Relaxed crystal structures

Ti3Ge2 (P4/mbm), no spin, relaxed in r2SCAN:
{"group": "P4/mbm", "cell": {"a": 6.768, "c": 3.491}, "sites": [["Ti", "2a", 0, 0, 0], ["Ti", "4h", 0.1688, 0.6688, 0.5], ["Ge", "4g", 0.3667, 0.8667, 0]]}

ZrTi2Ge (P42/n), no spin, relaxed in r2SCAN:
{"group": "P4_2/n", "origin": 2, "cell": {"a": 10.472, "c": 5.332}, "sites": [["Ti", "8g", 0.1718, 0.6458, 0.7098], ["Zr", "8g", 0.1036, 0.2788, 0.5284], ["Ti", "8g", 0.0693, 0.533, 0.2515], ["Ge", "8g", 0.0349, 0.2962, 0.0371]]}

Ti5Ge4 (P21/c), no spin, relaxed in r2SCAN:
{"group": "P2_1/c", "cell": {"a": 6.811, "b": 6.818, "c": 6.599, "beta": 110.06}, "sites": [["Ti", "4e", 0.3133, 0.1731, 0.4447], ["Ti", "2a", 0, 0, 0], ["Ti", "4e", 0.2505, 0.6774, 0.2578], ["Ge", "4e", 0.0189, 0.1343, 0.638], ["Ge", "4e", 0.4212, 0.5308, 0.6588]]}
